Relaxed crystal structures

LaAsN2 (P21/c), relaxed in r2SCAN:
{"group": "P2_1/c", "cell": {"a": 5.041, "b": 10.64, "c": 4.904, "beta": 96.32}, "sites": [["La", "4e", 0.8659, 0.1206, 0.7264], ["As", "4e", 0.3679, 0.1523, 0.24], ["N", "4e", 0.0045, 0.1275, 0.2341], ["N", "4e", 0.4272, 0.1853, -0.1208]]}

RbAsN2 (Cmce), relaxed in r2SCAN:
{"group": "Cmce", "cell": {"a": 5.608, "b": 12.901, "c": 7.721}, "sites": [["Rb", "8f", 0, 0.3188, 0.0757], ["As", "8f", 0, 0.0472, 0.1452], ["N", "8f", 0, 0.0896, -0.0837], ["N", "8e", 0.25, 0.105, 0.25]]}

RbAsN2 (I-42d), relaxed in r2SCAN:
{"group": "I-42d", "cell": {"a": 5.732, "c": 7.534}, "sites": [["As", "4a", 0, 0, 0], ["Rb", "4b", 0, 0, 0.5], ["N", "8d", 0.0991, 0.25, 0.125]]}
